Relaxed surfaces of In3Ta6C4 (P-6m2)

Miller indices refer to the conventional cell with roughly a = 3.1 Å, c = 22.6 Å. A slab's termination, or an adsorbate's site, needn't be the most stable one. Unless it was free, the lattice is the bulk crystal's, which may come from another functional.

A (0001) slab (4 C, 3 In and 6 Ta atoms), relaxed in RPBE:
13
Lattice="3.1698 0 0 -1.5849 2.7451 0 0 0 34.8648" pbc="T T F"
In 0 0 7.343
Ta 1.585 0.915 9.906
C 0 1.83 11.116
Ta 0 0 12.439
C 1.585 0.915 13.751
Ta 0 1.83 14.975
In 0 0 17.432
Ta 0 1.83 19.89
C 1.585 0.915 21.114
Ta 0 0 22.425
C 0 1.83 23.749
Ta 1.585 0.915 24.959
In 0 0 27.522

A (0001) slab with CO added as an adsorbate (17 C, 12 In, 1 O and 24 Ta atoms), relaxed in RPBE with the first 28 atoms held:
54
Lattice="6.3396 0 0 -3.1698 5.4903 0 0 0 34.8648" pbc="T T F"
In 0 0 6.093
In 3.17 0 6.093
In -1.585 2.745 6.093
In 1.585 2.745 6.093
Ta 1.585 0.915 8.656
Ta 4.755 0.915 8.656
Ta 0 3.66 8.656
Ta 3.17 3.66 8.656
C 0 1.83 9.866
C 3.17 1.83 9.866
C -1.585 4.575 9.866
C 1.585 4.575 9.866
Ta 0 0 11.189
Ta 3.17 0 11.189
Ta -1.585 2.745 11.189
Ta 1.585 2.745 11.189
C 1.585 0.915 12.501
C 4.755 0.915 12.501
C 0 3.66 12.501
C 3.17 3.66 12.501
Ta 0 1.83 13.725
Ta 3.17 1.83 13.725
Ta -1.585 4.575 13.725
Ta 1.585 4.575 13.725
In 0 0 16.182
In 3.17 0 16.182
In -1.585 2.745 16.182
In 1.585 2.745 16.182
Ta 0 1.83 18.641
Ta 3.17 1.83 18.641
Ta -1.585 4.575 18.641
Ta 1.585 4.575 18.641
C 1.585 0.915 19.861
C 4.755 0.915 19.861
C 0 3.66 19.861
C 3.17 3.66 19.861
Ta 0 0 21.175
Ta 3.17 0 21.175
Ta -1.585 2.745 21.176
Ta 1.585 2.745 21.175
C 0 1.83 22.499
C 3.17 1.83 22.499
C -1.585 4.575 22.499
C 1.585 4.575 22.499
Ta 1.585 0.915 23.705
Ta 4.755 0.915 23.705
Ta 0 3.66 23.706
Ta 3.17 3.66 23.706
In 0 0 26.279
In 3.17 0 26.281
In -1.585 2.744 26.278
In 1.585 2.744 26.279
C -0.002 0.094 31.114
O -0.101 1.104 31.632
